Relaxed structures: AuSn4 with Fe on 2 of 4 Au sites

The cell and atoms relaxed within their starting symmetry. The learned potential PET-MAD chose the sites of any additives.

The crystal (AuFeSn8), relaxed in r2SCAN:
{"group": "C222", "cell": {"a": 6.449, "b": 11.426, "c": 6.398}, "sites": [["Au", "2a", 0, 0, 0], ["Fe", "2c", 0, 0.5, 0.5], ["Sn", "8l", 0.154, 0.3713, 0.1825], ["Sn", "8l", 0.1862, 0.1219, 0.6554]]}
